Relaxed structures from a DFT study of the etch step *WF3 + *F → WF4(g) (the W is an adatom, and takes F from the terrace) on W(110) with 0.9 F per nm² on its terrace

They can include metastable forms and reference structures, such as a clean host or a free molecule. Learned potentials proposed many of the starting structures, and made any amorphous part.

A slab (4 F and 65 W atoms), relaxed in r2SCAN+rVV10 with the first 32 atoms held:
69
Lattice="10.9511 0 0 -3.6504 10.3248 0 0 0 22.5" pbc="T T F"
W 0.913 1.291 6
W 3.65 1.291 6
W 6.388 1.291 6
W 9.126 1.291 6
W 0 3.872 6
W 2.738 3.872 6
W 5.475 3.872 6
W 8.213 3.872 6
W -0.913 6.453 6
W 1.825 6.453 6
W 4.563 6.453 6
W 7.301 6.453 6
W -1.825 9.034 6
W 0.913 9.034 6
W 3.65 9.034 6
W 6.388 9.034 6
W 0 0 8.235
W 2.738 0 8.235
W 5.476 0 8.235
W 8.213 0 8.235
W -0.913 2.581 8.235
W 1.825 2.581 8.235
W 4.563 2.581 8.235
W 7.301 2.581 8.235
W -1.825 5.162 8.235
W 0.913 5.162 8.235
W 3.65 5.162 8.235
W 6.388 5.162 8.235
W -2.738 7.744 8.235
W 0 7.744 8.235
W 2.738 7.744 8.235
W 5.475 7.744 8.235
W 3.631 1.263 10.439
W 7.313 6.487 10.445
W 0.904 1.293 10.478
W 6.376 1.292 10.469
W 9.108 1.304 10.491
W -0.004 3.87 10.478
W 2.738 3.858 10.472
W 5.479 3.87 10.464
W 8.206 3.881 10.481
W 1.84 6.444 10.497
W -0.904 6.453 10.476
W 4.568 6.455 10.506
W -1.822 9.032 10.481
W 0.925 9.017 10.476
W 3.656 9.025 10.496
W 6.391 9.042 10.475
W -0.001 0.005 12.634
W 8.215 0.06 12.61
W 4.536 2.53 12.629
W -0.911 2.589 12.641
W 1.794 2.574 12.631
W -1.798 5.176 12.635
W 0.906 5.158 12.636
W 6.423 5.207 12.628
W 0.031 7.734 12.644
W 8.199 7.749 12.618
W -0.908 10.319 12.614
W 1.843 10.306 12.626
W 3.643 5.077 12.738
W 2.721 7.769 12.708
W 5.503 7.751 12.702
W 7.277 2.604 12.776
F 4.132 7.738 14.296
W 5.463 3.886 14.617
F 7.097 2.757 14.9
F 3.834 5.042 14.855
F 5.434 3.882 16.514

A slab (4 F and 65 W atoms), relaxed in r2SCAN+rVV10 with the first 32 atoms held:
69
Lattice="10.9511 0 0 -3.6504 10.3248 0 0 0 22.5" pbc="T T F"
W 0.913 1.291 6
W 3.65 1.291 6
W 6.388 1.291 6
W 9.126 1.291 6
W 0 3.872 6
W 2.738 3.872 6
W 5.475 3.872 6
W 8.213 3.872 6
W -0.913 6.453 6
W 1.825 6.453 6
W 4.563 6.453 6
W 7.301 6.453 6
W -1.825 9.034 6
W 0.913 9.034 6
W 3.65 9.034 6
W 6.388 9.034 6
W 0 0 8.235
W 2.738 0 8.235
W 5.476 0 8.235
W 8.213 0 8.235
W -0.913 2.581 8.235
W 1.825 2.581 8.235
W 4.563 2.581 8.235
W 7.301 2.581 8.235
W -1.825 5.162 8.235
W 0.913 5.162 8.235
W 3.65 5.162 8.235
W 6.388 5.162 8.235
W -2.738 7.744 8.235
W 0 7.744 8.235
W 2.738 7.744 8.235
W 5.475 7.744 8.235
W 0.894 1.264 10.441
W 3.641 1.29 10.484
W 6.373 1.303 10.491
W 9.112 1.295 10.476
W 0.005 3.863 10.479
W 2.737 3.87 10.471
W 5.478 3.873 10.484
W 8.205 3.875 10.477
W -0.894 6.439 10.477
W 1.833 6.455 10.468
W 4.589 6.479 10.457
W 7.304 6.453 10.49
W -1.819 9.026 10.478
W 0.916 9.036 10.475
W 3.655 9.039 10.477
W 6.383 9.038 10.485
W -0.002 0.007 12.611
W 5.481 0.006 12.638
W 1.787 2.526 12.636
W 7.289 2.6 12.64
W 10.004 2.579 12.633
W -1.811 5.173 12.628
W 3.644 5.176 12.596
W 0.016 7.738 12.631
W -2.676 7.769 12.617
W 2.732 7.756 12.631
W -0.9 10.307 12.642
W 4.567 10.31 12.642
W 6.443 5.172 12.686
W 5.446 7.753 12.684
W 4.545 2.59 12.77
W 0.927 5.152 12.767
F 6.023 6.521 14.299
W 2.718 3.853 14.621
F 4.356 2.734 14.895
F 1.111 5.021 14.888
F 2.67 3.796 16.518

A slab (4 F and 65 W atoms), relaxed in r2SCAN+rVV10 with the first 32 atoms held:
69
Lattice="10.9511 0 0 -3.6504 10.3248 0 0 0 22.5" pbc="T T F"
W 0.913 1.291 6
W 3.65 1.291 6
W 6.388 1.291 6
W 9.126 1.291 6
W 0 3.872 6
W 2.738 3.872 6
W 5.475 3.872 6
W 8.213 3.872 6
W -0.913 6.453 6
W 1.825 6.453 6
W 4.563 6.453 6
W 7.301 6.453 6
W -1.825 9.034 6
W 0.913 9.034 6
W 3.65 9.034 6
W 6.388 9.034 6
W 0 0 8.235
W 2.738 0 8.235
W 5.476 0 8.235
W 8.213 0 8.235
W -0.913 2.581 8.235
W 1.825 2.581 8.235
W 4.563 2.581 8.235
W 7.301 2.581 8.235
W -1.825 5.162 8.235
W 0.913 5.162 8.235
W 3.65 5.162 8.235
W 6.388 5.162 8.235
W -2.738 7.744 8.235
W 0 7.744 8.235
W 2.738 7.744 8.235
W 5.475 7.744 8.235
W 0.89 1.256 10.43
W 3.644 1.29 10.483
W 6.372 1.307 10.488
W 9.111 1.296 10.478
W 0 3.858 10.474
W 2.749 3.879 10.47
W 5.467 3.874 10.499
W 8.204 3.875 10.475
W -0.897 6.442 10.474
W 1.834 6.453 10.471
W 4.58 6.464 10.48
W 7.304 6.454 10.493
W -1.817 9.025 10.479
W 0.913 9.035 10.471
W 3.658 9.041 10.476
W 6.379 9.033 10.484
W 0.002 0.007 12.604
W 5.468 0.016 12.635
W 1.792 2.533 12.605
W 7.286 2.61 12.639
W 10.015 2.592 12.64
W -1.786 5.176 12.638
W 0.023 7.737 12.643
W -2.669 7.773 12.618
W 2.728 7.763 12.614
W -0.902 10.313 12.646
W 4.569 10.317 12.638
W 0.95 5.164 12.728
W 3.637 5.201 12.656
W 6.45 5.182 12.678
W 5.457 7.767 12.688
W 4.565 2.562 12.776
F 6.039 6.523 14.295
W 2.298 3.662 14.732
F 3.695 5.142 14.751
F 4.195 2.829 14.864
F 0.947 3.19 15.892

A slab (4 F and 65 W atoms), relaxed in r2SCAN+rVV10 with the first 32 atoms held:
69
Lattice="10.9511 0 0 -3.6504 10.3248 0 0 0 22.5" pbc="T T F"
W 0.913 1.291 6
W 3.65 1.291 6
W 6.388 1.291 6
W 9.126 1.291 6
W 0 3.872 6
W 2.738 3.872 6
W 5.475 3.872 6
W 8.213 3.872 6
W -0.913 6.453 6
W 1.825 6.453 6
W 4.563 6.453 6
W 7.301 6.453 6
W -1.825 9.034 6
W 0.913 9.034 6
W 3.65 9.034 6
W 6.388 9.034 6
W 0 0 8.235
W 2.738 0 8.235
W 5.476 0 8.235
W 8.213 0 8.235
W -0.913 2.581 8.235
W 1.825 2.581 8.235
W 4.563 2.581 8.235
W 7.301 2.581 8.235
W -1.825 5.162 8.235
W 0.913 5.162 8.235
W 3.65 5.162 8.235
W 6.388 5.162 8.235
W -2.738 7.744 8.235
W 0 7.744 8.235
W 2.738 7.744 8.235
W 5.475 7.744 8.235
W 3.631 1.263 10.439
W 7.313 6.487 10.445
W 0.904 1.293 10.478
W 6.377 1.292 10.468
W 9.108 1.304 10.491
W -0.004 3.87 10.478
W 2.738 3.858 10.472
W 5.479 3.87 10.464
W 8.206 3.882 10.481
W 1.84 6.444 10.497
W -0.904 6.453 10.476
W 4.568 6.455 10.506
W -1.822 9.032 10.481
W 0.925 9.017 10.476
W 3.656 9.024 10.496
W 6.391 9.042 10.475
W -0.001 0.005 12.633
W 8.215 0.06 12.61
W 4.537 2.531 12.628
W -0.91 2.589 12.641
W 1.794 2.574 12.63
W -1.798 5.176 12.635
W 0.907 5.158 12.636
W 6.423 5.208 12.628
W 0.031 7.734 12.644
W 8.199 7.75 12.617
W -0.908 10.319 12.614
W 1.843 10.307 12.626
W 3.642 5.077 12.738
W 2.721 7.769 12.708
W 5.503 7.752 12.702
W 7.277 2.604 12.776
F 4.132 7.738 14.295
W 5.47 3.896 14.617
F 7.094 2.754 14.9
F 3.832 5.039 14.855
F 5.479 3.951 16.513

A molecule (4 F and 1 W atoms), relaxed in r2SCAN+rVV10:
5
pbc="F F F"
W 0 0 0
F -0.932 -1.305 0.872
F -1.517 0.981 -0.259
F 1.392 -1.136 -0.319
F 1.056 1.459 -0.293

A slab (4 F and 65 W atoms), relaxed in r2SCAN+rVV10 with the first 32 atoms held:
69
Lattice="10.9511 0 0 -3.6504 10.3248 0 0 0 22.5" pbc="T T F"
W 0.913 1.291 6
W 3.65 1.291 6
W 6.388 1.291 6
W 9.126 1.291 6
W 0 3.872 6
W 2.738 3.872 6
W 5.475 3.872 6
W 8.213 3.872 6
W -0.913 6.453 6
W 1.825 6.453 6
W 4.563 6.453 6
W 7.301 6.453 6
W -1.825 9.034 6
W 0.913 9.034 6
W 3.65 9.034 6
W 6.388 9.034 6
W 0 0 8.235
W 2.738 0 8.235
W 5.476 0 8.235
W 8.213 0 8.235
W -0.913 2.581 8.235
W 1.825 2.581 8.235
W 4.563 2.581 8.235
W 7.301 2.581 8.235
W -1.825 5.162 8.235
W 0.913 5.162 8.235
W 3.65 5.162 8.235
W 6.388 5.162 8.235
W -2.738 7.744 8.235
W 0 7.744 8.235
W 2.738 7.744 8.235
W 5.475 7.744 8.235
W 7.322 6.483 10.431
W 0.903 1.291 10.476
W 3.642 1.279 10.462
W 6.38 1.302 10.491
W 9.109 1.301 10.487
W 0.003 3.872 10.475
W 2.751 3.868 10.491
W 5.47 3.863 10.476
W 8.209 3.874 10.483
W -0.904 6.448 10.478
W 1.841 6.441 10.487
W 4.567 6.45 10.483
W -1.821 9.041 10.484
W 0.916 9.026 10.476
W 3.649 9.037 10.475
W 6.381 9.041 10.478
W 8.203 0.008 12.638
W 1.787 2.569 12.623
W 10.031 2.587 12.637
W -1.811 5.167 12.631
W 0.923 5.155 12.638
W 6.407 5.189 12.612
W 0.002 7.731 12.643
W 2.746 7.739 12.636
W 8.21 7.738 12.617
W 5.475 7.759 12.631
W -0.927 10.304 12.618
W 1.826 10.285 12.623
W 7.288 10.322 12.643
W 4.519 2.518 12.671
W 7.306 2.584 12.761
W 3.652 5.168 12.761
F 4.517 2.513 14.794
W 5.666 4.143 14.779
F 7.093 2.799 15.001
F 3.922 5.041 15.001
F 6.524 5.359 15.887

A slab (4 F and 65 W atoms), relaxed in r2SCAN+rVV10 with the first 32 atoms held:
69
Lattice="10.9511 0 0 -3.6504 10.3248 0 0 0 22.5" pbc="T T F"
W 0.913 1.291 6
W 3.65 1.291 6
W 6.388 1.291 6
W 9.126 1.291 6
W 0 3.872 6
W 2.738 3.872 6
W 5.475 3.872 6
W 8.213 3.872 6
W -0.913 6.453 6
W 1.825 6.453 6
W 4.563 6.453 6
W 7.301 6.453 6
W -1.825 9.034 6
W 0.913 9.034 6
W 3.65 9.034 6
W 6.388 9.034 6
W 0 0 8.235
W 2.738 0 8.235
W 5.476 0 8.235
W 8.213 0 8.235
W -0.913 2.581 8.235
W 1.825 2.581 8.235
W 4.563 2.581 8.235
W 7.301 2.581 8.235
W -1.825 5.162 8.235
W 0.913 5.162 8.235
W 3.65 5.162 8.235
W 6.388 5.162 8.235
W -2.738 7.744 8.235
W 0 7.744 8.235
W 2.738 7.744 8.235
W 5.475 7.744 8.235
W 3.631 1.264 10.446
W 7.32 6.48 10.446
W 0.897 1.294 10.473
W 6.373 1.301 10.491
W 9.105 1.306 10.482
W 0 3.872 10.474
W 2.753 3.861 10.491
W 5.476 3.872 10.485
W 8.198 3.883 10.491
W -0.897 6.45 10.473
W 1.846 6.438 10.483
W 4.578 6.443 10.491
W -1.825 9.034 10.485
W 0.921 9.021 10.473
W 3.65 9.034 10.474
W 6.38 9.048 10.473
W 8.197 0.015 12.633
W 10.937 0.01 12.643
W 1.774 2.566 12.62
W 10.019 2.591 12.633
W -1.774 5.178 12.62
W 0.932 5.152 12.633
W 0.014 7.734 12.643
W 2.754 7.729 12.633
W -2.724 7.763 12.603
W 5.473 7.798 12.62
W -0.927 10.305 12.603
W 1.827 10.271 12.62
W 4.493 2.483 12.674
W 6.458 5.261 12.673
W 7.276 2.598 12.75
W 3.675 5.145 12.751
W 5.476 3.873 14.66
F 4.348 2.28 14.932
F 6.603 5.464 14.934
F 7.055 2.749 14.992
F 3.892 4.991 14.992

A slab (4 F and 65 W atoms), relaxed in r2SCAN+rVV10 with the first 32 atoms held:
69
Lattice="10.9511 0 0 -3.6504 10.3248 0 0 0 22.5" pbc="T T F"
W 0.913 1.291 6
W 3.65 1.291 6
W 6.388 1.291 6
W 9.126 1.291 6
W 0 3.872 6
W 2.738 3.872 6
W 5.475 3.872 6
W 8.213 3.872 6
W -0.913 6.453 6
W 1.825 6.453 6
W 4.563 6.453 6
W 7.301 6.453 6
W -1.825 9.034 6
W 0.913 9.034 6
W 3.65 9.034 6
W 6.388 9.034 6
W 0 0 8.235
W 2.738 0 8.235
W 5.476 0 8.235
W 8.213 0 8.235
W -0.913 2.581 8.235
W 1.825 2.581 8.235
W 4.563 2.581 8.235
W 7.301 2.581 8.235
W -1.825 5.162 8.235
W 0.913 5.162 8.235
W 3.65 5.162 8.235
W 6.388 5.162 8.235
W -2.738 7.744 8.235
W 0 7.744 8.235
W 2.738 7.744 8.235
W 5.475 7.744 8.235
W 2.717 3.842 10.431
W 0.908 1.284 10.484
W 3.658 1.284 10.478
W 6.389 1.288 10.476
W 9.122 1.299 10.476
W -0.009 3.877 10.478
W 5.472 3.875 10.483
W 8.198 3.884 10.487
W -0.916 6.453 10.476
W 1.829 6.451 10.483
W 4.569 6.461 10.476
W 7.287 6.457 10.491
W -1.816 9.034 10.476
W 0.929 9.024 10.487
W 3.659 9.023 10.491
W 6.396 9.046 10.462
W 0.015 0.021 12.618
W 2.751 0.003 12.643
W 8.212 0.04 12.623
W -0.914 2.594 12.643
W 1.829 2.587 12.617
W 4.563 2.567 12.631
W 7.293 2.586 12.636
W 3.631 5.136 12.612
W 0.898 5.158 12.63
W 9.115 5.17 12.638
W 0.007 7.738 12.636
W -2.699 7.756 12.623
W 1.836 10.318 12.638
W 5.52 7.807 12.671
W 6.386 5.158 12.762
W 2.735 7.74 12.762
W 4.375 6.19 14.777
F 5.529 7.816 14.795
F 6.117 5.287 14.998
F 2.944 7.532 15.001
F 3.515 4.974 15.885
